Relaxed structures: Pd(111) on ZrO2-ended BaZrO3(001) (cubic perovskite structure)

The metal film is strained to fit the substrate, and the learned potential PET-MAD placed it. DFT then relaxed the substrate's upper half and the film's two nearest planes, with the rest of the film rigid.

The interface (12 Ba, 36 O, 64 Pd and 12 Zr atoms), relaxed in r2SCAN+rVV10:
124
Lattice="4.1933 8.3866 0 -8.3866 8.3866 0 0 0 26.479" pbc="T T F"
O -2.095 2.1 5.5
O -6.288 6.293 5.5
O -2.095 6.293 5.5
O 2.098 6.293 5.5
O -6.288 10.487 5.5
O -2.095 10.487 5.5
Ba -0.001 4.19 5.616
Ba -4.195 8.383 5.616
Ba -0.001 8.383 5.616
Ba 4.192 8.383 5.616
Ba -4.195 12.576 5.616
Ba -0.001 12.576 5.616
Zr -2.097 2.097 7.541
O 0 2.097 7.541
O -2.097 4.193 7.541
O 2.097 4.193 7.541
Zr -6.29 6.29 7.541
O -4.193 6.29 7.541
Zr -2.097 6.29 7.541
O 0 6.29 7.541
Zr 2.097 6.29 7.541
O -6.29 8.387 7.541
O -2.097 8.387 7.541
O 2.097 8.387 7.541
Zr -6.29 10.483 7.541
O -4.193 10.483 7.541
Zr -2.097 10.483 7.541
O 0 10.483 7.541
O -2.097 12.58 7.541
O -4.193 14.676 7.541
Ba -4.161 4.188 9.732
Ba 0.003 4.196 9.7
O 2.223 6.278 9.68
O -6.3 6.38 9.732
O -2.215 6.351 9.712
Ba 0.005 8.413 9.73
O -6.155 10.425 9.708
O -2.079 10.393 9.732
O 1.981 10.502 9.681
Ba -4.215 12.585 9.727
Ba -4.19 16.747 9.727
Ba -4.188 8.387 9.763
O 0.013 2.106 11.452
O 0.002 6.282 11.459
O -2.092 12.582 11.512
O -2.08 4.201 11.626
O 2.102 8.388 11.599
O -6.284 12.575 11.61
Zr -2.029 2.089 11.699
Zr -2.049 6.262 11.733
Zr 2.041 6.298 11.7
Zr -6.326 10.516 11.725
O -6.4 8.38 11.828
O -1.969 8.398 11.842
Zr -2.064 10.518 11.754
Zr -2.112 14.642 11.752
O -4.189 6.414 11.851
O -4.183 10.365 11.858
O 0.042 10.509 11.858
O -4.219 14.665 11.869
Pd -4.035 7.051 14.009
Pd -6.61 8.198 14.006
Pd -1.703 8.617 14.021
Pd -4.282 9.75 14.006
Pd 0.582 10.25 14.06
Pd -4.69 14.952 14.056
Pd -1.12 3.444 14.189
Pd -3.712 4.468 14.235
Pd 1.26 5.005 14.214
Pd 0.998 7.634 14.175
Pd 3.32 9.189 14.157
Pd -4.515 12.348 14.216
Pd -1.324 6.03 14.347
Pd -6.943 10.802 14.345
Pd -1.94 11.311 14.353
Pd -2.136 13.9 14.365
Pd -5.12 8.335 16.288
Pd -2.53 7.283 16.394
Pd 2.507 7.792 16.396
Pd -0.205 8.854 16.365
Pd -7.757 9.372 16.444
Pd -2.8 9.872 16.41
Pd 2.167 10.396 16.367
Pd -5.608 13.581 16.427
Pd -3.276 15.179 16.422
Pd 0.356 3.624 16.489
Pd -2.219 4.645 16.482
Pd -4.796 5.722 16.48
Pd 0.194 6.255 16.482
Pd -5.354 10.951 16.457
Pd -0.371 11.478 16.48
Pd -3.037 12.525 16.51
Pd -0.439 2.216 18.657
Pd -3.059 3.265 18.657
Pd -0.701 4.837 18.657
Pd -3.321 5.885 18.657
Pd 1.658 6.41 18.657
Pd -5.942 6.934 18.657
Pd -0.963 7.458 18.657
Pd -3.584 8.506 18.657
Pd 1.396 9.03 18.657
Pd -6.204 9.555 18.657
Pd -1.225 10.079 18.657
Pd -3.846 11.127 18.657
Pd -6.466 12.175 18.657
Pd -1.487 12.7 18.657
Pd -4.108 13.748 18.657
Pd -4.37 16.369 18.657
Pd -1.4 3.439 20.904
Pd -4.02 4.488 20.904
Pd 0.959 5.012 20.904
Pd -1.662 6.06 20.904
Pd -4.282 7.108 20.904
Pd 0.697 7.633 20.904
Pd -6.903 8.157 20.904
Pd -1.924 8.681 20.904
Pd 3.056 9.205 20.904
Pd -4.545 9.729 20.904
Pd 0.435 10.253 20.904
Pd -7.165 10.778 20.904
Pd -2.186 11.302 20.904
Pd -4.807 12.35 20.904
Pd -2.448 13.923 20.904
Pd -5.069 14.971 20.904

The substrate's slab alone (12 Ba, 36 O and 12 Zr atoms), relaxed in r2SCAN+rVV10:
60
Lattice="4.1933 8.3866 0 -8.3866 8.3866 0 0 0 26.479" pbc="T T F"
O -2.095 2.1 5.5
O -6.288 6.293 5.5
O -2.095 6.293 5.5
O 2.098 6.293 5.5
O -6.288 10.487 5.5
O -2.095 10.487 5.5
Ba -0.001 4.19 5.616
Ba -4.195 8.383 5.616
Ba -0.001 8.383 5.616
Ba 4.192 8.383 5.616
Ba -4.195 12.576 5.616
Ba -0.001 12.576 5.616
Zr -2.097 2.097 7.541
O 0 2.097 7.541
O -2.097 4.193 7.541
O 2.097 4.193 7.541
Zr -6.29 6.29 7.541
O -4.193 6.29 7.541
Zr -2.097 6.29 7.541
O 0 6.29 7.541
Zr 2.097 6.29 7.541
O -6.29 8.387 7.541
O -2.097 8.387 7.541
O 2.097 8.387 7.541
Zr -6.29 10.483 7.541
O -4.193 10.483 7.541
Zr -2.097 10.483 7.541
O 0 10.483 7.541
O -2.097 12.58 7.541
O -4.193 14.676 7.541
O -2.098 6.289 9.697
O 2.096 6.289 9.697
O -6.291 10.482 9.697
O -2.098 10.482 9.697
O 2.096 10.482 9.697
O -2.098 14.676 9.697
Ba 0 -0.001 9.779
Ba -4.194 4.193 9.779
Ba 0 4.193 9.779
Ba -4.194 8.386 9.779
Ba 0 8.386 9.779
Ba -4.194 12.579 9.779
O -0.001 2.095 11.702
O -2.098 4.192 11.702
O 2.095 4.192 11.702
O -4.195 6.288 11.702
Zr -2.098 6.288 11.671
O -0.001 6.288 11.702
Zr 2.096 6.288 11.671
O -6.292 8.385 11.702
O -2.098 8.385 11.702
O 2.095 8.385 11.702
Zr -6.291 10.482 11.671
O -4.195 10.482 11.702
Zr -2.098 10.482 11.671
O -0.001 10.482 11.702
Zr 2.096 10.482 11.671
O -2.098 12.578 11.702
O -4.195 14.675 11.702
Zr -2.098 14.675 11.671

The strained film alone (64 Pd atoms), relaxed in r2SCAN+rVV10:
64
Lattice="4.1933 8.3866 0 -8.3866 8.3866 0 0 0 26.479" pbc="T T F"
Pd -0.496 1.049 13.949
Pd -0.758 3.669 13.949
Pd -3.379 4.718 13.949
Pd 1.601 5.242 13.949
Pd -1.02 6.29 13.949
Pd -3.641 7.339 13.949
Pd 1.339 7.863 13.949
Pd -6.261 8.387 13.949
Pd -1.282 8.911 13.949
Pd -3.903 9.959 13.949
Pd 1.077 10.484 13.949
Pd -6.523 11.008 13.949
Pd -1.544 11.532 13.949
Pd -4.165 12.58 13.949
Pd -1.806 14.153 13.949
Pd -4.427 15.201 13.949
Pd -1.634 2.268 16.189
Pd 0.725 3.84 16.189
Pd -1.896 4.889 16.189
Pd -4.517 5.937 16.189
Pd 0.463 6.461 16.189
Pd -2.158 7.51 16.189
Pd 2.822 8.034 16.189
Pd -4.779 8.558 16.189
Pd 0.201 9.082 16.189
Pd -7.399 9.606 16.189
Pd -2.42 10.13 16.189
Pd -5.041 11.179 16.189
Pd -0.061 11.703 16.189
Pd -2.682 12.751 16.189
Pd -5.303 13.8 16.189
Pd -2.944 15.372 16.189
Pd -0.113 2.437 18.404
Pd -2.734 3.485 18.404
Pd -0.375 5.057 18.404
Pd -2.996 6.106 18.404
Pd 1.984 6.63 18.404
Pd -5.617 7.154 18.404
Pd -0.637 7.678 18.404
Pd -3.258 8.727 18.404
Pd 1.721 9.251 18.404
Pd -5.879 9.775 18.404
Pd -0.899 10.299 18.404
Pd -3.52 11.347 18.404
Pd -6.141 12.396 18.404
Pd -1.161 12.92 18.404
Pd -3.782 13.968 18.404
Pd -4.044 16.589 18.404
Pd -0.812 1.039 20.651
Pd -1.074 3.66 20.651
Pd -3.695 4.708 20.651
Pd 1.285 5.232 20.651
Pd -1.336 6.28 20.651
Pd -3.957 7.329 20.651
Pd 1.023 7.853 20.651
Pd -6.578 8.377 20.651
Pd -1.598 8.901 20.651
Pd -4.219 9.95 20.651
Pd 0.761 10.474 20.651
Pd -6.84 10.998 20.651
Pd -1.86 11.522 20.651
Pd -4.481 12.57 20.651
Pd -2.122 14.143 20.651
Pd -4.743 15.191 20.651
